Relaxed structures: Ag(001) on Mo2N(001) (anti-anatase structure)

The metal film is strained to fit the substrate, and the learned potential PET-MAD placed it. DFT then relaxed the substrate's upper half and the film's two nearest planes, with the rest of the film rigid.

The substrate's slab alone (48 Mo and 24 N atoms), relaxed in r2SCAN+rVV10:
72
Lattice="8.4955 0 0 0 8.4955 0 0 0 30.0207" pbc="T T F"
N -0.001 2.123 5.5
N 4.247 2.123 5.5
N -0.001 6.371 5.5
N 4.247 6.371 5.5
Mo 0.012 0.001 5.77
Mo 4.26 0.001 5.77
Mo 0.012 4.249 5.77
Mo 4.26 4.249 5.77
Mo 2.123 2.125 5.861
Mo 6.371 2.125 5.861
Mo 2.123 6.373 5.861
Mo 6.371 6.373 5.861
Mo 2.127 4.246 7.546
Mo 6.375 4.246 7.546
Mo 2.127 8.494 7.546
Mo 6.375 8.494 7.546
Mo 4.241 2.123 7.66
Mo 8.489 2.123 7.66
Mo 4.241 6.371 7.66
Mo 8.489 6.371 7.66
N -0.001 -0.001 7.765
N 4.247 -0.001 7.765
N -0.001 4.247 7.765
N 4.247 4.247 7.765
Mo 2.124 2.124 9.612
Mo 6.372 2.124 9.612
Mo 2.124 6.372 9.612
Mo 6.372 6.372 9.612
N 2.124 0 9.722
N 6.372 0 9.722
N 2.124 4.248 9.722
N 6.372 4.248 9.722
Mo 0 0 9.833
Mo 4.248 0 9.833
Mo 0 4.248 9.833
Mo 4.248 4.248 9.833
Mo 0 2.128 11.482
Mo 4.248 2.123 11.483
Mo 0 6.371 11.483
Mo 4.247 6.376 11.482
N 2.121 2.12 11.719
N 6.368 2.121 11.719
N 2.12 6.368 11.719
N 6.369 6.368 11.719
Mo 2.135 4.246 11.788
Mo 6.389 4.246 11.788
Mo 2.141 8.493 11.788
Mo 6.383 8.494 11.788
N 0.015 2.122 13.592
N 4.263 2.123 13.592
N 0.015 6.37 13.592
N 4.263 6.37 13.592
Mo 0.004 0 13.73
Mo 0.005 4.246 13.728
Mo 4.252 4.248 13.73
Mo 4.253 8.494 13.728
Mo 2.133 2.125 13.861
Mo 6.381 2.125 13.863
Mo 2.133 6.372 13.863
Mo 6.381 6.372 13.861
Mo 2.134 0 15.523
Mo 2.134 4.242 15.524
Mo 6.381 4.247 15.523
Mo 6.381 8.49 15.524
Mo 0.002 2.124 15.606
Mo 4.242 2.125 15.604
Mo 4.249 6.372 15.606
Mo 8.489 6.373 15.604
N 0.012 0 15.894
N 4.26 0.001 15.892
N 0.012 4.249 15.892
N 4.26 4.248 15.894

The strained film alone (36 Ag atoms), relaxed in r2SCAN+rVV10:
36
Lattice="8.4955 0 0 0 8.4955 0 0 0 30.0207" pbc="T T F"
Ag 1.128 2.172 18.035
Ag 3.96 2.172 18.035
Ag 6.792 2.172 18.035
Ag 1.128 5.004 18.035
Ag 3.96 5.004 18.035
Ag 6.792 5.004 18.035
Ag 1.128 7.836 18.035
Ag 3.96 7.836 18.035
Ag 6.792 7.836 18.035
Ag 2.545 0.757 20.096
Ag 5.376 0.757 20.096
Ag 8.208 0.757 20.096
Ag 2.545 3.589 20.096
Ag 5.376 3.589 20.096
Ag 8.208 3.589 20.096
Ag 2.545 6.421 20.096
Ag 5.376 6.421 20.096
Ag 8.208 6.421 20.096
Ag 1.13 2.175 22.182
Ag 3.962 2.175 22.182
Ag 6.794 2.175 22.182
Ag 1.13 5.007 22.182
Ag 3.962 5.007 22.182
Ag 6.794 5.007 22.182
Ag 1.13 7.839 22.182
Ag 3.962 7.839 22.182
Ag 6.794 7.839 22.182
Ag 2.546 0.759 24.219
Ag 5.378 0.759 24.219
Ag 8.21 0.759 24.219
Ag 2.546 3.591 24.219
Ag 5.378 3.591 24.219
Ag 8.21 3.591 24.219
Ag 2.546 6.423 24.219
Ag 5.378 6.423 24.219
Ag 8.21 6.423 24.219
